Relaxed surfaces of Sc3MoO6 (R-3)

Miller indices refer to the conventional cell with roughly a = 9.0 Å, c = 10.6 Å. A slab's termination, or an adsorbate's site, needn't be the most stable one. Unless it was free, the lattice is the bulk crystal's, which may come from another functional.

A (21-31) slab with O added as an adsorbate (Mo12O73Sc36, net moment 2 μB), relaxed in r2SCAN+U with the first 39 atoms held:
121
Lattice="12.4524 0 0 5.7577 13.7739 0 0 0 23.3352" pbc="T T F"
Mo 5.841 7.883 6.12
O 12.563 5.827 6.361
O 6.165 6.026 6.483
O 9.662 7.52 6.749
O 4.04 7.792 6.748
O 10.973 12.475 6.941
O 3.306 4.332 6.97
O 9.469 4.488 7.047
O 17.214 12.528 6.975
O 2.34 0.587 7.096
O 8.587 0.617 7.094
O 6.731 9.342 7.098
O 5.326 1.817 7.155
O 11.586 1.911 7.19
Sc 10.873 6.008 7.287
Sc 6.515 0.18 7.371
Sc 0.291 0.251 7.41
Sc 3.361 2.333 7.527
Sc 9.586 2.427 7.506
Sc 13.814 4.994 7.524
Mo 9.013 12.489 7.619
Mo 15.225 12.518 7.603
Sc 7.615 5.122 7.699
Sc 4.378 5.825 7.739
Sc 8.636 8.616 7.849
Sc 14.84 8.625 7.841
O 12.895 9.103 7.903
Sc 5.525 10.848 7.947
O 15.823 10.454 8.019
Sc 11.74 10.77 7.973
O 9.599 10.462 8.085
O 13.224 12.192 8.35
O 14.84 6.543 8.361
O 6.992 12.203 8.402
O 7.942 3.194 8.611
O 1.716 3.138 8.659
O 12.026 4.795 8.723
O 7.754 6.814 8.73
O 5.744 4.704 8.791
Mo 5.98 2.658 8.979
Mo 12.182 2.741 9.043
O 6.303 0.615 9.361
O 12.549 0.685 9.405
O 10.934 7.082 9.431
O 10.212 2.134 9.48
O 4.008 2.163 9.513
O 9.328 12.708 9.622
O 15.58 12.655 9.6
O 4.81 6.894 9.772
O 5.322 10.06 9.818
O 14.664 8.77 9.909
O 11.475 10.263 9.921
Sc 12.461 8.394 9.955
O 8.422 8.822 10.031
Sc 6.354 8.126 10.234
Sc 9.388 10.594 10.246
Sc 15.635 10.558 10.223
Sc 13.459 13.102 10.245
Sc 7.266 13.149 10.29
Mo 9.026 6.778 10.413
Mo 15.248 6.772 10.417
Sc 10.8 0.43 10.559
Sc 4.546 0.463 10.6
Sc 2.416 2.964 10.605
Sc 8.653 2.962 10.579
Sc 11.69 5.43 10.586
O 9.628 4.73 10.797
O 6.572 3.292 10.921
O 3.378 4.777 10.929
Sc 5.585 5.165 10.876
O 12.716 3.484 11.006
O 13.231 6.665 11.059
O 8.732 0.84 11.215
O 2.488 0.89 11.267
O 7.82 11.403 11.34
O 14.035 11.395 11.317
O 7.119 6.477 11.391
O 5.491 12.862 11.424
O 11.737 12.958 11.482
Mo 5.851 10.802 11.769
Mo 12.061 10.906 11.857
O 12.295 8.862 12.042
O 10.307 6.739 12.091
O 6.008 8.751 12.099
O 10.101 10.377 12.227
O 16.319 10.413 12.169
O 11.085 1.342 12.456
O 4.796 1.398 12.471
O 3.206 7.009 12.473
O 2.24 3.091 12.79
O 8.454 3.097 12.753
Sc 12.547 2.708 12.853
Sc 6.311 2.807 12.877
O 5.171 4.485 12.916
Sc 3.224 4.938 12.999
Sc 9.425 4.939 12.978
Sc 13.661 7.727 13.087
Sc 10.426 8.431 13.128
Mo 9.048 1.068 13.213
Sc 4.229 8.561 13.307
Sc 8.434 11.125 13.294
Sc 14.678 11.222 13.304
Mo 2.939 1.184 13.448
Sc 17.77 13.281 13.4
Sc 7.169 7.541 13.532
Sc 11.527 13.394 13.46
O 6.443 11.619 13.635
O 9.375 13.024 13.595
O 0.968 0.971 13.73
O 11.335 4.201 13.719
O 12.705 11.755 13.684
O 15.719 12.964 13.725
O 8.565 9.069 13.76
O 7.078 1.076 13.853
O 14.731 9.224 13.856
O 14 5.754 14.064
O 8.407 6.048 14.072
O 11.877 7.524 14.343
O 5.481 7.723 14.463
Mo 12.205 5.666 14.71
O 3.547 1.805 14.893

A (21-31) slab with O2H added as an adsorbate (HMo12O74Sc36, net moment 1 μB), relaxed in r2SCAN+U with the first 39 atoms held:
123
Lattice="12.4524 0 0 5.7577 13.7739 0 0 0 23.3352" pbc="T T F"
Mo 5.841 7.883 6.12
O 12.563 5.827 6.361
O 6.165 6.026 6.483
O 9.662 7.52 6.749
O 4.04 7.792 6.748
O 10.973 12.475 6.941
O 3.306 4.332 6.97
O 9.469 4.488 7.047
O 17.214 12.528 6.975
O 2.34 0.587 7.096
O 8.587 0.617 7.094
O 6.731 9.342 7.098
O 5.326 1.817 7.155
O 11.586 1.911 7.19
Sc 10.873 6.008 7.287
Sc 6.515 0.18 7.371
Sc 0.291 0.251 7.41
Sc 3.361 2.333 7.527
Sc 9.586 2.427 7.506
Sc 13.814 4.994 7.524
Mo 9.013 12.489 7.619
Mo 15.225 12.518 7.603
Sc 7.615 5.122 7.699
Sc 4.378 5.825 7.739
Sc 8.636 8.616 7.849
Sc 14.84 8.625 7.841
O 12.895 9.103 7.903
Sc 5.525 10.848 7.947
O 15.823 10.454 8.019
Sc 11.74 10.77 7.973
O 9.599 10.462 8.085
O 13.224 12.192 8.35
O 14.84 6.543 8.361
O 6.992 12.203 8.402
O 7.942 3.194 8.611
O 1.716 3.138 8.659
O 12.026 4.795 8.723
O 7.754 6.814 8.73
O 5.744 4.704 8.791
Mo 5.978 2.661 8.985
Mo 12.181 2.744 9.042
O 6.312 0.614 9.362
O 12.562 0.687 9.401
O 10.935 7.083 9.434
O 10.213 2.137 9.474
O 3.999 2.155 9.518
O 15.585 12.644 9.599
O 9.327 12.714 9.623
O 4.812 6.894 9.774
O 5.328 10.061 9.819
O 14.665 8.77 9.91
O 11.478 10.266 9.925
Sc 12.462 8.393 9.959
O 8.424 8.823 10.032
Sc 6.356 8.119 10.237
Sc 15.641 10.554 10.226
Sc 13.468 13.095 10.25
Sc 9.394 10.591 10.251
Sc 7.259 13.128 10.275
Mo 9.027 6.777 10.414
Mo 15.251 6.774 10.418
Sc 10.808 0.429 10.544
Sc 4.589 0.454 10.585
Sc 2.408 2.999 10.597
Sc 8.65 2.96 10.583
Sc 11.691 5.426 10.588
O 9.627 4.731 10.798
O 6.569 3.286 10.933
O 3.385 4.781 10.923
Sc 5.592 5.154 10.89
O 12.709 3.495 10.997
O 13.233 6.663 11.062
O 8.744 0.837 11.196
O 2.475 0.885 11.293
O 7.829 11.407 11.345
O 14.041 11.391 11.323
O 7.123 6.473 11.396
O 5.504 12.855 11.413
O 11.745 12.95 11.489
Mo 5.859 10.798 11.773
Mo 12.065 10.906 11.867
O 12.297 8.859 12.046
O 10.299 6.741 12.099
O 6.012 8.746 12.103
O 10.103 10.376 12.232
O 16.326 10.408 12.171
O 11.107 1.341 12.412
O 4.829 1.377 12.444
O 3.205 7.003 12.477
O 2.217 3.103 12.752
O 8.458 3.095 12.753
Sc 12.543 2.709 12.859
Sc 6.303 2.781 12.916
O 5.166 4.477 12.921
Sc 3.221 4.922 13.003
Sc 9.415 4.936 12.979
Sc 13.665 7.724 13.089
Sc 10.432 8.432 13.131
Mo 9.089 1.065 13.19
Mo 2.894 1.119 13.285
Sc 4.231 8.555 13.307
Sc 8.44 11.12 13.308
Sc 14.684 11.224 13.307
Sc 17.781 13.292 13.398
Sc 7.171 7.538 13.537
Sc 11.538 13.414 13.484
O 6.456 11.622 13.634
O 11.324 4.203 13.722
O 12.708 11.756 13.693
O 9.378 13.016 13.659
O 15.737 12.961 13.722
O 0.914 0.995 13.789
O 7.162 1.033 13.821
O 8.57 9.066 13.772
O 14.735 9.223 13.858
O 14.005 5.752 14.078
O 8.393 6.036 14.084
O 11.879 7.524 14.348
O 5.484 7.725 14.47
Mo 12.205 5.664 14.705
O 3.544 2.043 14.869
O 5 1.824 15.027
H 5.116 2.072 15.956

A (21-31) slab with O2H added as an adsorbate (HMo12O74Sc36, net moment 1 μB), relaxed in r2SCAN+U with the first 39 atoms held:
123
Lattice="12.4524 0 0 5.7577 13.7739 0 0 0 23.3352" pbc="T T F"
Mo 5.841 7.883 6.12
O 12.563 5.827 6.361
O 6.165 6.026 6.483
O 9.662 7.52 6.749
O 4.04 7.792 6.748
O 10.973 12.475 6.941
O 3.306 4.332 6.97
O 9.469 4.488 7.047
O 17.214 12.528 6.975
O 2.34 0.587 7.096
O 8.587 0.617 7.094
O 6.731 9.342 7.098
O 5.326 1.817 7.155
O 11.586 1.911 7.19
Sc 10.873 6.008 7.287
Sc 6.515 0.18 7.371
Sc 0.291 0.251 7.41
Sc 3.361 2.333 7.527
Sc 9.586 2.427 7.506
Sc 13.814 4.994 7.524
Mo 9.013 12.489 7.619
Mo 15.225 12.518 7.603
Sc 7.615 5.122 7.699
Sc 4.378 5.825 7.739
Sc 8.636 8.616 7.849
Sc 14.84 8.625 7.841
O 12.895 9.103 7.903
Sc 5.525 10.848 7.947
O 15.823 10.454 8.019
Sc 11.74 10.77 7.973
O 9.599 10.462 8.085
O 13.224 12.192 8.35
O 14.84 6.543 8.361
O 6.992 12.203 8.402
O 7.942 3.194 8.611
O 1.716 3.138 8.659
O 12.026 4.795 8.723
O 7.754 6.814 8.73
O 5.744 4.704 8.791
Mo 5.977 2.661 8.979
Mo 12.186 2.742 9.045
O 6.31 0.615 9.359
O 12.559 0.687 9.406
O 10.936 7.084 9.433
O 10.214 2.136 9.475
O 3.997 2.157 9.513
O 15.576 12.65 9.601
O 9.316 12.712 9.622
O 4.812 6.895 9.772
O 5.323 10.06 9.818
O 14.663 8.771 9.909
O 11.479 10.27 9.923
Sc 12.463 8.4 9.961
O 8.42 8.82 10.029
Sc 6.355 8.128 10.238
Sc 9.389 10.589 10.246
Sc 15.633 10.559 10.228
Sc 7.257 13.13 10.284
Sc 13.456 13.092 10.254
Mo 9.028 6.776 10.413
Mo 15.249 6.776 10.418
Sc 4.581 0.449 10.576
Sc 10.796 0.432 10.552
Sc 2.421 2.987 10.614
Sc 8.656 2.963 10.576
Sc 11.694 5.434 10.586
O 9.633 4.729 10.791
O 6.575 3.301 10.913
O 3.377 4.781 10.932
Sc 5.589 5.169 10.878
O 12.739 3.486 11.007
O 13.234 6.666 11.06
O 8.727 0.839 11.202
O 2.476 0.887 11.312
O 7.818 11.401 11.335
O 14.027 11.39 11.324
O 7.121 6.478 11.392
O 5.484 12.856 11.411
O 11.729 12.952 11.492
Mo 5.849 10.8 11.771
Mo 12.05 10.908 11.872
O 12.302 8.862 12.047
O 10.312 6.729 12.091
O 6.011 8.751 12.105
O 10.092 10.338 12.212
O 16.316 10.415 12.171
O 4.797 1.394 12.401
O 11.074 1.35 12.433
O 3.206 7.019 12.472
O 8.453 3.1 12.74
O 2.264 3.101 12.839
Sc 12.545 2.706 12.857
Sc 6.308 2.801 12.865
O 5.176 4.488 12.914
Sc 3.229 4.943 13.008
Sc 9.428 4.932 12.977
Sc 13.666 7.733 13.095
Sc 10.43 8.418 13.131
Mo 9.042 1.073 13.202
Mo 2.901 1.096 13.322
Sc 4.23 8.565 13.313
Sc 8.435 11.084 13.295
Sc 14.665 11.228 13.312
Sc 17.753 13.277 13.387
Sc 7.167 7.523 13.535
Sc 11.498 13.415 13.502
O 6.437 11.621 13.635
O 0.923 0.978 13.701
O 11.336 4.199 13.724
O 12.698 11.77 13.694
O 9.414 12.875 13.7
O 15.709 12.967 13.72
O 7.084 1.091 13.84
O 8.571 9.037 13.777
O 14.733 9.229 13.867
O 14.013 5.766 14.079
O 8.401 6.029 14.073
O 11.881 7.52 14.349
O 5.477 7.712 14.464
Mo 12.214 5.663 14.71
O 4.253 1.404 14.814
O 3.094 0.911 15.524
H 9.006 13.713 15.45

A (21-31) slab with O2H added as an adsorbate (HMo12O74Sc36, net moment 3 μB), relaxed in r2SCAN+U with the first 39 atoms held:
123
Lattice="12.4524 0 0 5.7577 13.7739 0 0 0 23.3352" pbc="T T F"
Mo 5.841 7.883 6.12
O 12.563 5.827 6.361
O 6.165 6.026 6.483
O 9.662 7.52 6.749
O 4.04 7.792 6.748
O 10.973 12.475 6.941
O 3.306 4.332 6.97
O 9.469 4.488 7.047
O 17.214 12.528 6.975
O 2.34 0.587 7.096
O 8.587 0.617 7.094
O 6.731 9.342 7.098
O 5.326 1.817 7.155
O 11.586 1.911 7.19
Sc 10.873 6.008 7.287
Sc 6.515 0.18 7.371
Sc 0.291 0.251 7.41
Sc 3.361 2.333 7.527
Sc 9.586 2.427 7.506
Sc 13.814 4.994 7.524
Mo 9.013 12.489 7.619
Mo 15.225 12.518 7.603
Sc 7.615 5.122 7.699
Sc 4.378 5.825 7.739
Sc 8.636 8.616 7.849
Sc 14.84 8.625 7.841
O 12.895 9.103 7.903
Sc 5.525 10.848 7.947
O 15.823 10.454 8.019
Sc 11.74 10.77 7.973
O 9.599 10.462 8.085
O 13.224 12.192 8.35
O 14.84 6.543 8.361
O 6.992 12.203 8.402
O 7.942 3.194 8.611
O 1.716 3.138 8.659
O 12.026 4.795 8.723
O 7.754 6.814 8.73
O 5.744 4.704 8.791
Mo 5.978 2.659 8.99
Mo 12.18 2.736 9.051
O 6.291 0.598 9.365
O 12.52 0.669 9.391
O 10.956 7.108 9.43
O 10.205 2.127 9.477
O 4.002 2.166 9.506
O 15.557 12.615 9.611
O 9.311 12.691 9.618
O 4.82 6.907 9.771
O 5.317 10.058 9.818
O 14.667 8.77 9.898
Sc 12.473 8.42 9.959
O 8.448 8.822 10.027
O 11.558 10.384 9.987
Sc 6.372 8.12 10.236
Sc 15.646 10.547 10.194
Sc 9.414 10.602 10.256
Sc 13.395 13.044 10.271
Sc 7.236 13.132 10.281
Mo 9.046 6.774 10.404
Mo 15.26 6.774 10.414
Sc 10.777 0.415 10.547
Sc 4.545 0.449 10.556
Sc 8.642 2.947 10.581
Sc 2.404 2.985 10.611
Sc 11.706 5.428 10.59
O 9.635 4.719 10.789
O 6.578 3.301 10.926
O 3.388 4.789 10.923
Sc 5.604 5.162 10.881
O 12.723 3.499 11.006
O 13.236 6.7 11.073
O 8.699 0.801 11.191
O 2.393 0.912 11.205
O 13.997 11.317 11.331
O 7.826 11.375 11.331
O 7.148 6.49 11.392
O 5.484 12.848 11.419
O 11.672 12.893 11.494
Mo 5.86 10.799 11.767
O 12.317 8.923 12.033
Mo 12.048 10.9 12.038
O 10.346 6.714 12.071
O 6.015 8.746 12.108
O 10.125 10.267 12.213
O 16.328 10.399 12.161
O 11.063 1.338 12.409
O 4.849 1.399 12.362
O 3.214 7.02 12.467
O 2.259 3.126 12.814
O 8.453 3.087 12.759
Sc 12.556 2.677 12.876
Sc 6.291 2.813 12.925
O 5.211 4.559 12.876
Sc 3.25 4.923 12.999
Sc 9.448 4.91 12.966
Sc 13.691 7.707 13.076
Mo 9.041 1.051 13.184
Sc 10.401 8.379 13.151
Sc 14.771 11.16 13.231
Mo 2.913 1.094 13.272
Sc 4.26 8.532 13.315
Sc 8.414 11.096 13.298
Sc 17.775 13.309 13.406
Sc 7.181 7.498 13.518
Sc 11.351 13.559 13.506
O 6.434 11.61 13.629
O 12.508 11.657 13.621
O 9.393 12.849 13.559
O 11.342 4.197 13.734
O 15.694 12.924 13.693
O 0.847 1.015 13.822
O 7.112 1.041 13.848
O 8.565 9.02 13.773
O 14.753 9.221 13.866
O 14.027 5.792 14.073
O 8.461 6.046 14.068
O 11.908 7.521 14.322
O 5.493 7.672 14.464
Mo 12.226 5.656 14.7
O 4.328 1.162 14.92
O 4.887 2.531 14.88
H 5.266 2.591 15.767

A (21-31) slab with O2H added as an adsorbate (HMo12O74Sc36, net moment 1 μB), relaxed in r2SCAN+U with the first 39 atoms held:
123
Lattice="12.4524 0 0 5.7577 13.7739 0 0 0 23.3352" pbc="T T F"
Mo 5.841 7.883 6.12
O 12.563 5.827 6.361
O 6.165 6.026 6.483
O 9.662 7.52 6.749
O 4.04 7.792 6.748
O 10.973 12.475 6.941
O 3.306 4.332 6.97
O 9.469 4.488 7.047
O 17.214 12.528 6.975
O 2.34 0.587 7.096
O 8.587 0.617 7.094
O 6.731 9.342 7.098
O 5.326 1.817 7.155
O 11.586 1.911 7.19
Sc 10.873 6.008 7.287
Sc 6.515 0.18 7.371
Sc 0.291 0.251 7.41
Sc 3.361 2.333 7.527
Sc 9.586 2.427 7.506
Sc 13.814 4.994 7.524
Mo 9.013 12.489 7.619
Mo 15.225 12.518 7.603
Sc 7.615 5.122 7.699
Sc 4.378 5.825 7.739
Sc 8.636 8.616 7.849
Sc 14.84 8.625 7.841
O 12.895 9.103 7.903
Sc 5.525 10.848 7.947
O 15.823 10.454 8.019
Sc 11.74 10.77 7.973
O 9.599 10.462 8.085
O 13.224 12.192 8.35
O 14.84 6.543 8.361
O 6.992 12.203 8.402
O 7.942 3.194 8.611
O 1.716 3.138 8.659
O 12.026 4.795 8.723
O 7.754 6.814 8.73
O 5.744 4.704 8.791
Mo 5.976 2.662 8.99
Mo 12.185 2.738 9.049
O 6.298 0.61 9.358
O 12.525 0.668 9.396
O 10.94 7.08 9.438
O 10.208 2.14 9.476
O 4.002 2.157 9.507
O 15.564 12.639 9.601
O 9.302 12.679 9.634
O 4.825 6.933 9.767
O 14.675 8.785 9.912
O 5.364 10.162 9.875
O 11.483 10.268 9.923
Sc 12.463 8.394 9.963
O 8.428 8.815 10.018
Sc 6.383 8.117 10.236
Sc 9.396 10.585 10.226
Sc 15.62 10.581 10.228
Sc 7.237 13.132 10.273
Sc 13.431 13.1 10.265
Mo 9.041 6.774 10.414
Mo 15.259 6.781 10.416
Sc 10.775 0.436 10.537
Sc 4.563 0.445 10.581
Sc 2.413 2.975 10.612
Sc 8.636 2.963 10.586
Sc 11.708 5.412 10.594
O 9.63 4.727 10.801
O 6.574 3.312 10.927
O 3.39 4.791 10.917
Sc 5.595 5.161 10.889
O 12.727 3.484 11.008
O 13.243 6.665 11.06
O 8.724 0.838 11.196
O 2.39 0.897 11.208
O 7.748 11.323 11.31
O 14.04 11.386 11.348
O 7.124 6.534 11.407
O 5.456 12.807 11.406
O 11.735 12.944 11.491
Mo 5.829 10.8 11.827
Mo 12.049 10.913 11.878
O 12.305 8.86 12.049
O 10.316 6.719 12.097
O 6.003 8.818 12.108
O 10.088 10.315 12.185
O 16.363 10.428 12.194
O 11.09 1.325 12.408
O 4.854 1.398 12.367
O 3.213 7.033 12.469
O 2.269 3.116 12.814
O 8.455 3.098 12.751
Sc 12.587 2.677 12.885
Sc 6.27 2.796 12.937
O 5.204 4.571 12.872
Sc 3.245 4.925 12.997
Sc 9.444 4.906 12.987
Sc 13.673 7.728 13.09
Sc 10.452 8.402 13.128
Mo 9.04 1.075 13.199
Mo 2.951 1.071 13.277
Sc 4.219 8.551 13.339
Sc 8.483 11.065 13.261
Sc 14.631 11.252 13.349
Sc 17.731 13.356 13.386
Sc 7.192 7.495 13.533
O 9.421 12.824 13.529
Sc 11.465 13.451 13.533
O 6.38 11.547 13.552
O 11.351 4.185 13.737
O 12.688 11.768 13.704
O 15.707 12.969 13.741
O 0.855 0.991 13.825
O 8.587 9.015 13.771
O 7.125 1.076 13.857
O 14.741 9.24 13.865
O 14.039 5.782 14.084
O 8.398 6.002 14.077
O 11.895 7.503 14.343
O 5.498 7.71 14.458
Mo 12.241 5.643 14.707
O 4.332 1.149 14.931
O 4.873 2.524 14.881
H 5.237 2.602 15.774

A (21-31) slab with O2H added as an adsorbate (HMo12O74Sc36, net moment 1 μB), relaxed in r2SCAN+U with the first 39 atoms held:
123
Lattice="12.4524 0 0 5.7577 13.7739 0 0 0 23.3352" pbc="T T F"
Mo 5.841 7.883 6.12
O 12.563 5.827 6.361
O 6.165 6.026 6.483
O 9.662 7.52 6.749
O 4.04 7.792 6.748
O 10.973 12.475 6.941
O 3.306 4.332 6.97
O 9.469 4.488 7.047
O 17.214 12.528 6.975
O 2.34 0.587 7.096
O 8.587 0.617 7.094
O 6.731 9.342 7.098
O 5.326 1.817 7.155
O 11.586 1.911 7.19
Sc 10.873 6.008 7.287
Sc 6.515 0.18 7.371
Sc 0.291 0.251 7.41
Sc 3.361 2.333 7.527
Sc 9.586 2.427 7.506
Sc 13.814 4.994 7.524
Mo 9.013 12.489 7.619
Mo 15.225 12.518 7.603
Sc 7.615 5.122 7.699
Sc 4.378 5.825 7.739
Sc 8.636 8.616 7.849
Sc 14.84 8.625 7.841
O 12.895 9.103 7.903
Sc 5.525 10.848 7.947
O 15.823 10.454 8.019
Sc 11.74 10.77 7.973
O 9.599 10.462 8.085
O 13.224 12.192 8.35
O 14.84 6.543 8.361
O 6.992 12.203 8.402
O 7.942 3.194 8.611
O 1.716 3.138 8.659
O 12.026 4.795 8.723
O 7.754 6.814 8.73
O 5.744 4.704 8.791
Mo 5.977 2.664 8.985
Mo 12.184 2.74 9.047
O 6.317 0.617 9.358
O 12.556 0.683 9.407
O 10.938 7.083 9.434
O 10.213 2.137 9.483
O 3.996 2.155 9.51
O 9.318 12.704 9.622
O 15.584 12.657 9.602
O 4.813 6.904 9.77
O 5.321 10.069 9.821
O 14.663 8.774 9.909
O 11.48 10.269 9.922
Sc 12.464 8.399 9.959
O 8.422 8.82 10.026
Sc 6.354 8.136 10.237
Sc 9.391 10.587 10.245
Sc 15.632 10.561 10.227
Sc 7.256 13.117 10.278
Sc 13.465 13.099 10.253
Mo 9.028 6.779 10.413
Mo 15.25 6.779 10.417
Sc 4.588 0.444 10.568
Sc 10.802 0.438 10.565
Sc 2.425 2.992 10.604
Sc 8.641 2.962 10.587
Sc 11.689 5.436 10.586
O 9.625 4.727 10.799
O 6.569 3.298 10.925
O 3.372 4.784 10.924
Sc 5.603 5.177 10.877
O 12.733 3.485 11.012
O 13.232 6.665 11.059
O 8.744 0.839 11.217
O 2.468 0.874 11.289
O 7.809 11.387 11.328
O 14.03 11.396 11.323
O 7.132 6.496 11.392
O 5.491 12.868 11.431
O 11.744 12.957 11.486
Mo 5.842 10.805 11.776
Mo 12.053 10.912 11.868
O 12.303 8.865 12.044
O 10.306 6.731 12.097
O 6.002 8.755 12.105
O 10.095 10.343 12.211
O 16.31 10.418 12.174
O 4.796 1.411 12.377
O 11.106 1.351 12.468
O 3.199 7.026 12.473
O 2.269 3.102 12.824
O 8.442 3.099 12.759
Sc 12.56 2.729 12.866
Sc 6.265 2.814 12.91
O 5.198 4.569 12.872
Sc 3.244 4.95 13
Sc 9.419 4.93 12.981
Sc 13.666 7.739 13.091
Sc 10.428 8.426 13.127
Mo 9.04 1.078 13.216
Mo 2.904 1.092 13.282
Sc 4.228 8.568 13.315
Sc 8.435 11.1 13.286
Sc 14.667 11.233 13.312
Sc 17.765 13.286 13.407
Sc 7.164 7.524 13.53
Sc 11.488 13.414 13.491
O 6.437 11.627 13.638
O 9.402 12.911 13.564
O 11.34 4.204 13.725
O 12.695 11.774 13.691
O 15.723 12.968 13.731
O 0.991 0.992 13.773
O 8.569 9.037 13.767
O 7.082 1.085 13.852
O 14.73 9.235 13.87
O 14.016 5.764 14.08
O 8.385 6.019 14.08
O 11.88 7.53 14.351
O 5.477 7.72 14.469
Mo 12.217 5.675 14.705
O 4.116 1.275 14.863
O 4.701 2.63 14.879
H 5.11 2.622 15.757

A (21-31) slab with H added as an adsorbate (HMo12O72Sc36, net moment 0.9 μB), relaxed in RPBE with the first 75 atoms held:
121
Lattice="12.5977 0 0 5.7548 13.9108 0 0 0 23.4455" pbc="T T F"
O 6.787 6.242 5.922
O 12.709 5.62 6.163
Mo 5.837 7.704 6.333
O 3.996 7.805 6.642
O 9.548 4.321 6.735
O 10.168 7.681 6.691
O 3.326 4.377 6.973
Sc 10.961 5.859 6.962
O 11.008 12.588 6.977
O 17.327 12.607 7.028
O 2.421 0.529 7.098
O 8.724 0.526 7.052
O 5.444 1.843 7.135
O 11.746 1.878 7.184
O 6.687 9.203 7.216
Sc 6.607 0.147 7.399
Sc 0.323 0.198 7.434
Sc 3.447 2.356 7.511
Sc 9.716 2.357 7.465
Sc 7.757 5.034 7.51
Sc 13.952 4.976 7.468
Mo 9.082 12.616 7.688
Mo 15.361 12.643 7.692
Sc 8.87 8.532 7.758
Sc 4.294 5.95 7.891
Sc 14.922 8.726 7.917
O 13.007 9.207 7.982
Sc 11.797 10.848 8.041
Sc 5.532 10.882 7.984
O 9.659 10.508 8.112
O 15.96 10.531 8.094
O 14.882 6.598 8.419
O 7.008 12.276 8.434
O 13.308 12.302 8.415
O 8.439 6.545 8.507
O 1.695 3.128 8.626
O 8.062 3.196 8.6
O 12.058 4.825 8.649
O 5.828 4.75 8.662
Mo 6.074 2.688 8.954
Mo 12.307 2.735 9.024
O 6.395 0.64 9.399
O 12.704 0.684 9.432
O 4.078 2.215 9.52
O 10.339 2.177 9.509
O 9.363 12.777 9.694
O 15.678 12.756 9.698
O 4.776 6.97 9.812
O 11.053 7.22 9.801
O 5.331 10.204 9.941
O 8.372 8.813 9.951
O 14.816 8.846 10.018
O 11.515 10.355 10.03
Sc 12.552 8.494 10.133
Sc 9.39 10.61 10.296
Sc 15.79 10.661 10.335
Sc 7.245 13.19 10.328
Sc 13.532 13.185 10.33
Sc 6.349 8.24 10.394
Mo 9.087 6.831 10.472
Mo 15.384 6.836 10.479
Sc 4.636 0.476 10.617
Sc 10.923 0.469 10.619
Sc 2.381 3.002 10.612
Sc 8.782 3.052 10.649
Sc 11.819 5.421 10.552
Sc 5.62 5.167 10.812
O 6.658 3.307 10.914
O 3.352 4.821 10.926
O 12.84 3.46 11.006
O 9.798 4.849 10.993
O 7.118 6.442 11.139
O 13.392 6.689 11.135
O 2.492 0.903 11.25
O 8.806 0.881 11.256
O 14.1 11.447 11.429
O 7.834 11.487 11.438
O 5.461 12.981 11.514
O 11.776 13.03 11.549
Mo 5.865 10.941 11.919
Mo 12.094 10.975 11.986
O 12.324 8.906 12.244
O 6.134 8.857 12.284
O 10.113 10.477 12.34
O 16.483 10.518 12.326
O 4.856 1.364 12.527
O 11.159 1.376 12.508
O 3.31 7.08 12.522
O 9.531 7.074 12.536
O 2.208 3.117 12.844
O 8.524 3.187 12.836
Sc 6.343 2.799 12.882
Sc 12.636 2.768 12.961
O 5.18 4.453 12.999
Sc 3.214 4.953 13.047
Sc 9.463 5.03 13.127
Sc 13.832 7.664 13.079
Mo 2.809 1.029 13.255
Mo 9.1 1.04 13.263
Sc 10.462 8.579 13.442
Sc 14.714 11.281 13.442
Sc 4.196 8.685 13.482
Sc 8.476 11.316 13.475
Sc 17.846 13.456 13.517
Sc 11.567 13.506 13.551
O 11.355 4.332 13.765
O 6.431 11.787 13.762
O 12.724 11.819 13.816
O 15.741 13.137 13.848
O 0.842 1.043 13.915
Sc 7.238 7.9 13.871
O 9.456 13.145 13.897
O 7.164 1.081 13.958
O 14.855 9.283 13.988
O 8.62 9.358 14.209
O 14.241 5.83 14.259
O 8.028 5.923 14.417
Mo 12.338 5.879 14.547
O 5.543 8.045 14.741
O 11.525 7.55 14.875
H 7.483 5.442 15.059
